Relaxed structures from a DFT study of the etch step *RuO2Cl + *Cl → RuO2Cl2(g) (the Ru is an adatom, and takes Cl from the terrace) on Ru(0001) with 4.0 Cl per nm² on its terrace

They can include metastable forms and reference structures, such as a clean host or a free molecule. Learned potentials proposed many of the starting structures, and made any amorphous part.

A slab (Cl5O2Ru65), relaxed in r2SCAN+rVV10 with the first 32 atoms held:
72
Lattice="10.788 0 0 -5.394 9.3427 0 0 0 22.5" pbc="T T F"
Ru 0 1.557 6
Ru 2.697 1.557 6
Ru 5.394 1.557 6
Ru 8.091 1.557 6
Ru -1.348 3.893 6
Ru 1.349 3.893 6
Ru 4.046 3.893 6
Ru 6.743 3.893 6
Ru -2.697 6.229 6
Ru 0 6.229 6
Ru 2.697 6.229 6
Ru 5.394 6.229 6
Ru -4.045 8.564 6
Ru -1.348 8.564 6
Ru 1.349 8.564 6
Ru 4.046 8.564 6
Ru 1.349 0.779 8.126
Ru 4.045 0.779 8.126
Ru 6.743 0.779 8.126
Ru 9.44 0.779 8.126
Ru 0 3.114 8.126
Ru 2.697 3.114 8.126
Ru 5.394 3.114 8.126
Ru 8.091 3.114 8.126
Ru -1.348 5.45 8.126
Ru 1.349 5.45 8.126
Ru 4.046 5.45 8.126
Ru 6.743 5.45 8.126
Ru -2.697 7.786 8.126
Ru 0 7.786 8.126
Ru 2.697 7.786 8.126
Ru 5.394 7.786 8.126
Ru 5.379 1.565 10.25
Ru 6.741 3.902 10.241
Ru -0.032 6.23 10.245
Ru 2.714 6.233 10.233
Ru 5.402 6.234 10.248
Ru -4.045 8.557 10.25
Ru -1.357 8.556 10.249
Ru 1.345 8.556 10.24
Ru 4.044 8.572 10.23
Ru 0.001 1.567 10.265
Ru 2.685 1.564 10.262
Ru 8.11 1.564 10.255
Ru -1.333 3.894 10.262
Ru 1.346 3.874 10.268
Ru 4.028 3.888 10.254
Ru -2.695 6.232 10.254
Ru 1.366 0.758 12.305
Ru 4.057 0.798 12.289
Ru 6.722 0.764 12.261
Ru 9.449 0.771 12.311
Ru 5.42 3.132 12.285
Ru 8.06 3.123 12.287
Ru 4.006 5.408 12.338
Ru 6.748 5.419 12.304
Ru 1.347 5.625 12.287
Ru -2.717 7.789 12.311
Ru 0.006 7.824 12.31
Ru 2.715 7.797 12.292
Ru 5.351 7.779 12.285
Ru -0.063 3.082 12.422
Ru 2.751 3.094 12.419
Ru -1.316 5.42 12.37
O -0.664 4.254 13.934
O 3.352 4.254 13.928
Ru 1.343 4.327 14.131
Cl 6.737 3.927 14.25
Cl 3.98 8.569 14.241
Cl -3.248 9.019 14.338
Cl 0.17 9.318 14.25
Cl 1.346 5.193 16.207

A slab (Cl5O2Ru65), relaxed in r2SCAN+rVV10 with the first 32 atoms held:
72
Lattice="10.788 0 0 -5.394 9.3427 0 0 0 22.5" pbc="T T F"
Ru 0 1.557 6
Ru 2.697 1.557 6
Ru 5.394 1.557 6
Ru 8.091 1.557 6
Ru -1.348 3.893 6
Ru 1.349 3.893 6
Ru 4.046 3.893 6
Ru 6.743 3.893 6
Ru -2.697 6.229 6
Ru 0 6.229 6
Ru 2.697 6.229 6
Ru 5.394 6.229 6
Ru -4.045 8.564 6
Ru -1.348 8.564 6
Ru 1.349 8.564 6
Ru 4.046 8.564 6
Ru 1.349 0.779 8.126
Ru 4.045 0.779 8.126
Ru 6.743 0.779 8.126
Ru 9.44 0.779 8.126
Ru 0 3.114 8.126
Ru 2.697 3.114 8.126
Ru 5.394 3.114 8.126
Ru 8.091 3.114 8.126
Ru -1.348 5.45 8.126
Ru 1.349 5.45 8.126
Ru 4.046 5.45 8.126
Ru 6.743 5.45 8.126
Ru -2.697 7.786 8.126
Ru 0 7.786 8.126
Ru 2.697 7.786 8.126
Ru 5.394 7.786 8.126
Ru 0.014 1.559 10.235
Ru -1.362 3.901 10.242
Ru 1.365 3.888 10.246
Ru -2.707 6.233 10.249
Ru 2.673 6.236 10.236
Ru -4.036 8.571 10.245
Ru 1.343 8.567 10.23
Ru 4.037 8.554 10.243
Ru 2.714 1.56 10.255
Ru 5.386 1.56 10.254
Ru 8.069 1.565 10.255
Ru 4.041 3.881 10.267
Ru 6.72 3.896 10.266
Ru -0.012 6.235 10.254
Ru 5.427 6.221 10.264
Ru -1.35 8.567 10.254
Ru 1.345 0.792 12.302
Ru 4.031 0.81 12.29
Ru 6.72 0.772 12.311
Ru 9.463 0.769 12.255
Ru -0.025 3.118 12.261
Ru 8.12 3.117 12.294
Ru -1.348 5.403 12.3
Ru 1.386 5.403 12.339
Ru 4.038 5.617 12.296
Ru -2.694 7.769 12.294
Ru 0.022 7.794 12.297
Ru 2.664 7.794 12.302
Ru 5.374 7.834 12.286
Ru 2.624 3.076 12.421
Ru 5.44 3.067 12.397
Ru 6.749 5.461 12.514
O 6.045 4.126 13.939
O 2.031 4.252 13.931
Ru 4.037 4.299 14.128
Cl -0.047 0.087 14.231
Cl 1.333 8.564 14.241
Cl -1.292 3.79 14.255
Cl -3.181 6.787 14.392
Cl 4.064 5.162 16.207

A slab (Cl5O2Ru65), relaxed in r2SCAN+rVV10 with the first 32 atoms held:
72
Lattice="10.788 0 0 -5.394 9.3427 0 0 0 22.5" pbc="T T F"
Ru 0 1.557 6
Ru 2.697 1.557 6
Ru 5.394 1.557 6
Ru 8.091 1.557 6
Ru -1.348 3.893 6
Ru 1.349 3.893 6
Ru 4.046 3.893 6
Ru 6.743 3.893 6
Ru -2.697 6.229 6
Ru 0 6.229 6
Ru 2.697 6.229 6
Ru 5.394 6.229 6
Ru -4.045 8.564 6
Ru -1.348 8.564 6
Ru 1.349 8.564 6
Ru 4.046 8.564 6
Ru 1.349 0.779 8.126
Ru 4.045 0.779 8.126
Ru 6.743 0.779 8.126
Ru 9.44 0.779 8.126
Ru 0 3.114 8.126
Ru 2.697 3.114 8.126
Ru 5.394 3.114 8.126
Ru 8.091 3.114 8.126
Ru -1.348 5.45 8.126
Ru 1.349 5.45 8.126
Ru 4.046 5.45 8.126
Ru 6.743 5.45 8.126
Ru -2.697 7.786 8.126
Ru 0 7.786 8.126
Ru 2.697 7.786 8.126
Ru 5.394 7.786 8.126
Ru -1.351 3.903 10.244
Ru -0.014 6.233 10.249
Ru 2.672 6.236 10.233
Ru 5.426 6.231 10.244
Ru -4.047 8.555 10.249
Ru -1.352 8.553 10.247
Ru 1.342 8.572 10.229
Ru 4.046 8.559 10.242
Ru 0.007 1.561 10.256
Ru 2.705 1.565 10.255
Ru 5.397 1.57 10.257
Ru 8.071 1.565 10.259
Ru 1.359 3.888 10.252
Ru 4.044 3.876 10.266
Ru 6.724 3.895 10.263
Ru -2.698 6.231 10.258
Ru 1.379 0.796 12.29
Ru 4.03 0.778 12.283
Ru 6.722 0.773 12.312
Ru 9.454 0.75 12.278
Ru -0.026 3.122 12.286
Ru 8.117 3.119 12.292
Ru -1.351 5.42 12.311
Ru 1.379 5.405 12.339
Ru 4.041 5.62 12.28
Ru -2.697 7.793 12.303
Ru 0.027 7.772 12.288
Ru 2.666 7.801 12.291
Ru 5.367 7.824 12.318
Ru 2.636 3.104 12.412
Ru 5.459 3.083 12.426
Ru 6.71 5.424 12.37
O 2.038 4.256 13.93
O 6.054 4.258 13.933
Ru 4.047 4.326 14.13
Cl -1.346 3.917 14.249
Cl 1.279 8.568 14.239
Cl -2.532 9.286 14.249
Cl 4.836 9.075 14.338
Cl 4.044 5.159 16.218

A slab (Cl3Ru64), relaxed in r2SCAN+rVV10 with the first 32 atoms held:
67
Lattice="10.788 0 0 -5.394 9.3427 0 0 0 22.5" pbc="T T F"
Ru 0 1.557 6
Ru 2.697 1.557 6
Ru 5.394 1.557 6
Ru 8.091 1.557 6
Ru -1.348 3.893 6
Ru 1.349 3.893 6
Ru 4.046 3.893 6
Ru 6.743 3.893 6
Ru -2.697 6.229 6
Ru 0 6.229 6
Ru 2.697 6.229 6
Ru 5.394 6.229 6
Ru -4.045 8.564 6
Ru -1.348 8.564 6
Ru 1.349 8.564 6
Ru 4.046 8.564 6
Ru 1.349 0.779 8.126
Ru 4.045 0.779 8.126
Ru 6.743 0.779 8.126
Ru 9.44 0.779 8.126
Ru 0 3.114 8.126
Ru 2.697 3.114 8.126
Ru 5.394 3.114 8.126
Ru 8.091 3.114 8.126
Ru -1.348 5.45 8.126
Ru 1.349 5.45 8.126
Ru 4.046 5.45 8.126
Ru 6.743 5.45 8.126
Ru -2.697 7.786 8.126
Ru 0 7.786 8.126
Ru 2.697 7.786 8.126
Ru 5.394 7.786 8.126
Ru 1.353 3.887 10.249
Ru -0.008 6.236 10.25
Ru 1.348 8.565 10.23
Ru 0 1.558 10.253
Ru 2.7 1.562 10.26
Ru 5.395 1.559 10.257
Ru 8.082 1.57 10.264
Ru -1.359 3.891 10.252
Ru 4.039 3.896 10.258
Ru 6.748 3.899 10.254
Ru -2.709 6.235 10.255
Ru 2.709 6.229 10.261
Ru 5.393 6.217 10.261
Ru -4.04 8.562 10.258
Ru -1.359 8.561 10.252
Ru 4.038 8.558 10.255
Ru 1.354 0.764 12.314
Ru 4.023 0.798 12.289
Ru 6.738 0.783 12.321
Ru 9.458 0.785 12.294
Ru -0.005 3.143 12.3
Ru 2.74 3.11 12.298
Ru 5.385 3.128 12.3
Ru 8.05 3.126 12.299
Ru -1.359 5.446 12.313
Ru 1.348 5.421 12.295
Ru 4.06 5.428 12.298
Ru 6.735 5.437 12.302
Ru -2.684 7.778 12.295
Ru -0.007 7.815 12.312
Ru 2.674 7.783 12.308
Ru 5.398 7.789 12.313
Cl 10.781 0.005 14.238
Cl 0.01 4.659 14.237
Cl 1.352 8.555 14.246

A slab (Cl5O2Ru65), relaxed in r2SCAN+rVV10 with the first 32 atoms held:
72
Lattice="10.788 0 0 -5.394 9.3427 0 0 0 22.5" pbc="T T F"
Ru 0 1.557 6
Ru 2.697 1.557 6
Ru 5.394 1.557 6
Ru 8.091 1.557 6
Ru -1.348 3.893 6
Ru 1.349 3.893 6
Ru 4.046 3.893 6
Ru 6.743 3.893 6
Ru -2.697 6.229 6
Ru 0 6.229 6
Ru 2.697 6.229 6
Ru 5.394 6.229 6
Ru -4.045 8.564 6
Ru -1.348 8.564 6
Ru 1.349 8.564 6
Ru 4.046 8.564 6
Ru 1.349 0.779 8.126
Ru 4.045 0.779 8.126
Ru 6.743 0.779 8.126
Ru 9.44 0.779 8.126
Ru 0 3.114 8.126
Ru 2.697 3.114 8.126
Ru 5.394 3.114 8.126
Ru 8.091 3.114 8.126
Ru -1.348 5.45 8.126
Ru 1.349 5.45 8.126
Ru 4.046 5.45 8.126
Ru 6.743 5.45 8.126
Ru -2.697 7.786 8.126
Ru 0 7.786 8.126
Ru 2.697 7.786 8.126
Ru 5.394 7.786 8.126
Ru -1.346 3.893 10.242
Ru 4.044 3.882 10.24
Ru 6.732 3.884 10.25
Ru -2.695 6.231 10.25
Ru 2.664 6.238 10.218
Ru 5.408 6.23 10.231
Ru 1.326 8.568 10.246
Ru 0.005 1.56 10.273
Ru 2.688 1.561 10.255
Ru 5.385 1.58 10.271
Ru 8.075 1.56 10.251
Ru 1.339 3.891 10.264
Ru -0.009 6.23 10.252
Ru -4.058 8.562 10.255
Ru -1.345 8.553 10.258
Ru 4.051 8.562 10.256
Ru 4.013 5.523 12.236
Ru 4.035 0.738 12.283
Ru 1.368 0.763 12.309
Ru 6.746 0.774 12.294
Ru 9.415 0.76 12.289
Ru 0.001 3.114 12.312
Ru 2.714 3.079 12.343
Ru 8.116 3.112 12.285
Ru -1.342 5.429 12.309
Ru 6.716 5.412 12.324
Ru 1.364 5.465 12.332
Ru -2.708 7.778 12.294
Ru -0.01 7.758 12.283
Ru 2.667 7.825 12.275
Ru 5.386 7.753 12.34
Ru 5.36 3.1 12.527
O 3.867 3.084 13.984
O 6.153 4.357 13.96
Cl 8.034 0.056 14.234
Cl -1.333 3.881 14.24
Cl -2.694 9.307 14.24
Ru 4.306 4.972 14.393
Cl 1.939 5.493 14.721
Cl 5.203 7.212 14.722

A slab (Cl5O2Ru65), relaxed in r2SCAN+rVV10 with the first 32 atoms held:
72
Lattice="10.788 0 0 -5.394 9.3427 0 0 0 22.5" pbc="T T F"
Ru 0 1.557 6
Ru 2.697 1.557 6
Ru 5.394 1.557 6
Ru 8.091 1.557 6
Ru -1.348 3.893 6
Ru 1.349 3.893 6
Ru 4.046 3.893 6
Ru 6.743 3.893 6
Ru -2.697 6.229 6
Ru 0 6.229 6
Ru 2.697 6.229 6
Ru 5.394 6.229 6
Ru -4.045 8.564 6
Ru -1.348 8.564 6
Ru 1.349 8.564 6
Ru 4.046 8.564 6
Ru 1.349 0.779 8.126
Ru 4.045 0.779 8.126
Ru 6.743 0.779 8.126
Ru 9.44 0.779 8.126
Ru 0 3.114 8.126
Ru 2.697 3.114 8.126
Ru 5.394 3.114 8.126
Ru 8.091 3.114 8.126
Ru -1.348 5.45 8.126
Ru 1.349 5.45 8.126
Ru 4.046 5.45 8.126
Ru 6.743 5.45 8.126
Ru -2.697 7.786 8.126
Ru 0 7.786 8.126
Ru 2.697 7.786 8.126
Ru 5.394 7.786 8.126
Ru -1.348 3.895 10.244
Ru 4.044 3.882 10.239
Ru 2.667 6.242 10.215
Ru 5.411 6.229 10.232
Ru 1.334 8.573 10.233
Ru 0.001 1.557 10.262
Ru 2.686 1.563 10.253
Ru 5.396 1.582 10.269
Ru 8.076 1.559 10.259
Ru 1.343 3.886 10.26
Ru 6.734 3.887 10.251
Ru -2.696 6.23 10.251
Ru -0.015 6.227 10.261
Ru -1.35 8.547 10.256
Ru -4.056 8.559 10.257
Ru 4.05 8.563 10.26
Ru 4.007 5.523 12.236
Ru 4.022 0.75 12.267
Ru 1.354 0.76 12.31
Ru 6.738 0.774 12.302
Ru 9.451 0.769 12.275
Ru 0.003 3.109 12.309
Ru 2.714 3.075 12.342
Ru 8.116 3.095 12.293
Ru -1.355 5.416 12.31
Ru 1.365 5.442 12.324
Ru 6.717 5.414 12.333
Ru -2.716 7.777 12.297
Ru 0.021 7.784 12.299
Ru 2.661 7.825 12.277
Ru 5.367 7.767 12.342
Ru 5.376 3.099 12.535
O 3.892 3.056 13.978
O 6.145 4.39 13.972
Cl -1.339 3.87 14.243
Cl 1.298 8.647 14.245
Cl -2.704 9.301 14.235
Ru 4.28 4.955 14.389
Cl 1.901 5.327 14.722
Cl 5.041 7.264 14.716

A slab (Cl5O2Ru65), relaxed in r2SCAN+rVV10 with the first 32 atoms held:
72
Lattice="10.788 0 0 -5.394 9.3427 0 0 0 22.5" pbc="T T F"
Ru 0 1.557 6
Ru 2.697 1.557 6
Ru 5.394 1.557 6
Ru 8.091 1.557 6
Ru -1.348 3.893 6
Ru 1.349 3.893 6
Ru 4.046 3.893 6
Ru 6.743 3.893 6
Ru -2.697 6.229 6
Ru 0 6.229 6
Ru 2.697 6.229 6
Ru 5.394 6.229 6
Ru -4.045 8.564 6
Ru -1.348 8.564 6
Ru 1.349 8.564 6
Ru 4.046 8.564 6
Ru 1.349 0.779 8.126
Ru 4.045 0.779 8.126
Ru 6.743 0.779 8.126
Ru 9.44 0.779 8.126
Ru 0 3.114 8.126
Ru 2.697 3.114 8.126
Ru 5.394 3.114 8.126
Ru 8.091 3.114 8.126
Ru -1.348 5.45 8.126
Ru 1.349 5.45 8.126
Ru 4.046 5.45 8.126
Ru 6.743 5.45 8.126
Ru -2.697 7.786 8.126
Ru 0 7.786 8.126
Ru 2.697 7.786 8.126
Ru 5.394 7.786 8.126
Ru 5.398 1.543 10.212
Ru 0.008 1.559 10.246
Ru -1.357 3.901 10.25
Ru 6.749 3.903 10.245
Ru 0 6.227 10.241
Ru -4.051 8.57 10.238
Ru 2.686 1.574 10.27
Ru 8.085 1.553 10.253
Ru 1.376 3.897 10.276
Ru 4.044 3.895 10.25
Ru -2.7 6.227 10.261
Ru 2.704 6.219 10.263
Ru 5.395 6.234 10.26
Ru -1.35 8.559 10.254
Ru 1.357 8.574 10.265
Ru 4.039 8.555 10.256
Ru 5.445 3.068 12.249
Ru 1.344 0.755 12.298
Ru 4.069 0.777 12.286
Ru 6.699 0.808 12.307
Ru 9.417 0.796 12.291
Ru -0.022 3.095 12.28
Ru 8.096 3.095 12.283
Ru 6.736 5.427 12.331
Ru -1.329 5.476 12.291
Ru 1.306 5.486 12.304
Ru -2.728 7.803 12.287
Ru 0.008 7.762 12.289
Ru 2.694 7.806 12.286
Ru 5.4 7.809 12.305
Ru 2.645 3.069 12.436
Ru 4.03 5.562 12.381
Cl -1.339 2.321 14.237
Cl -4.029 8.59 14.244
O 2.71 3.029 14.328
Ru 4.374 3.9 14.338
O 3.714 5.647 14.255
Cl -0.083 6.264 14.264
Cl 5.308 1.398 14.418
Cl 6.594 4.926 14.715
